Relaxed surfaces of HgF4OH4 (P-3m1)

Miller indices refer to the conventional cell with roughly a = 4.0 Å, c = 17.2 Å. A slab's termination, or an adsorbate's site, needn't be the most stable one. Unless it was free, the lattice is the bulk crystal's, which may come from another functional.

A (10-10) slab (40 F, 40 H, 10 Hg and 10 O atoms), relaxed in r2SCAN+rVV10 with the first 40 atoms held:
100
Lattice="3.9389 0 0 0 17.4155 0 0 0 31.1959" pbc="T T F"
H 1.133 12.908 12.273
H 2.806 12.908 12.273
F 1.969 0.812 12.755
F 1.969 4.969 12.755
H 1.969 6.808 12.755
F 1.969 7.729 12.755
O 1.969 13.256 12.755
Hg 1.969 15.838 12.755
H 1.969 12.908 13.721
F 0 2.4 13.892
F 0 15.015 13.892
H 1.969 4.508 14.064
Hg 1.969 1.577 15.029
O 1.969 4.159 15.029
F 1.969 9.686 15.029
H 1.969 10.608 15.029
F 1.969 12.447 15.029
F 1.969 16.603 15.029
H 1.133 4.508 15.512
H 2.806 4.508 15.512
H 0.836 12.908 15.684
H 3.103 12.908 15.684
F 0 0.812 16.166
F 0 4.969 16.166
H 0 6.808 16.166
F 0 7.729 16.166
O 0 13.256 16.166
Hg 0 15.838 16.166
H 0 12.908 17.132
F 1.969 2.4 17.304
F 1.969 15.015 17.304
H 0 4.508 17.475
Hg 0 1.577 18.441
O 0 4.159 18.441
F 0 9.686 18.441
H 0 10.608 18.441
F 0 12.447 18.441
F 0 16.603 18.441
H 0.836 4.508 18.923
H 3.103 4.508 18.923
F 0 2.158 7.528
F 1.969 12.269 8.325
Hg 1.969 1.581 8.41
F 1.969 16.568 8.412
H 0.877 12.905 8.708
H 3.062 12.905 8.708
O 0 13.344 9.127
O 1.969 7.286 9.309
F 0 5.809 9.435
H 1.131 6.704 9.376
H 2.808 6.704 9.376
H 1.969 11.112 9.396
Hg 0 15.873 9.508
F 0 0.754 9.625
H 1.969 7.945 10.03
H 0 13.076 10.096
F 1.969 10.588 10.191
H 0 4.992 10.477
F 1.969 14.918 10.542
F 1.969 2.489 10.599
F 0 8.271 10.787
O 0 4.405 11.367
H 0 8.887 11.521
F 0 12.515 11.526
Hg 0 1.674 11.702
F 0 16.583 11.746
H 0.817 4.624 11.921
H 3.122 4.624 11.921
H 0 10.898 11.859
F 0 10.144 12.43
F 1.969 7.272 18.765
H 1.969 6.518 19.337
H 1.153 12.792 19.275
H 2.786 12.792 19.275
F 1.969 0.833 19.45
Hg 1.969 15.742 19.494
F 1.969 4.9 19.67
H 1.969 8.528 19.675
O 1.969 13.011 19.829
F 1.969 9.144 20.409
F 0 14.927 20.597
F 0 2.498 20.654
H 1.969 12.423 20.719
F 0 6.827 21.005
H 1.969 4.34 21.099
H 0 9.47 21.166
F 1.969 16.662 21.571
Hg 1.969 1.542 21.688
H 0 6.304 21.8
H 0.839 10.712 21.82
H 3.1 10.712 21.82
F 1.969 11.606 21.761
O 0 10.129 21.887
O 1.969 4.071 22.069
H 1.092 4.511 22.488
H 2.846 4.511 22.488
F 0 0.847 22.784
Hg 0 15.834 22.786
F 0 5.147 22.871
F 1.969 15.257 23.667

A (0001) slab (16 F, 16 H, 4 Hg and 4 O atoms), relaxed in r2SCAN+rVV10 with the first 22 atoms held:
40
Lattice="3.9389 0 0 -1.9694 3.4112 0 0 0 47.0145" pbc="T T F"
F 0 2.274 13.987
F 1.969 1.137 15.612
Hg 0 2.274 16.377
F 0 0 17.2
O 0 2.274 18.959
H -0.836 1.791 19.307
H 0.836 1.791 19.307
H 0 3.24 19.307
F 1.969 1.137 19.768
H 1.969 1.137 21.607
F 1.969 1.137 22.529
F 0 2.274 24.486
H 0 2.274 25.407
F 0 2.274 27.246
H 1.969 0.172 27.707
H 1.133 1.62 27.707
H 2.806 1.62 27.707
O 1.969 1.137 28.056
F 0 0 29.815
Hg 1.969 1.137 30.638
F 0 2.274 31.403
F 1.969 1.137 33.027
F 0 2.274 7.046
H 0 2.274 7.968
F 0 2.274 9.821
H 1.969 0.172 10.286
H 1.134 1.62 10.286
H 2.805 1.62 10.286
O 1.969 1.137 10.636
F 0 0 12.399
Hg 1.969 1.137 13.222
Hg 0 2.274 33.792
F 0 0 34.615
O 0 2.274 36.379
H -0.836 1.792 36.729
H 0.836 1.792 36.729
H 0 3.239 36.729
F 1.969 1.137 37.194
H 1.969 1.137 39.047
F 1.969 1.137 39.968
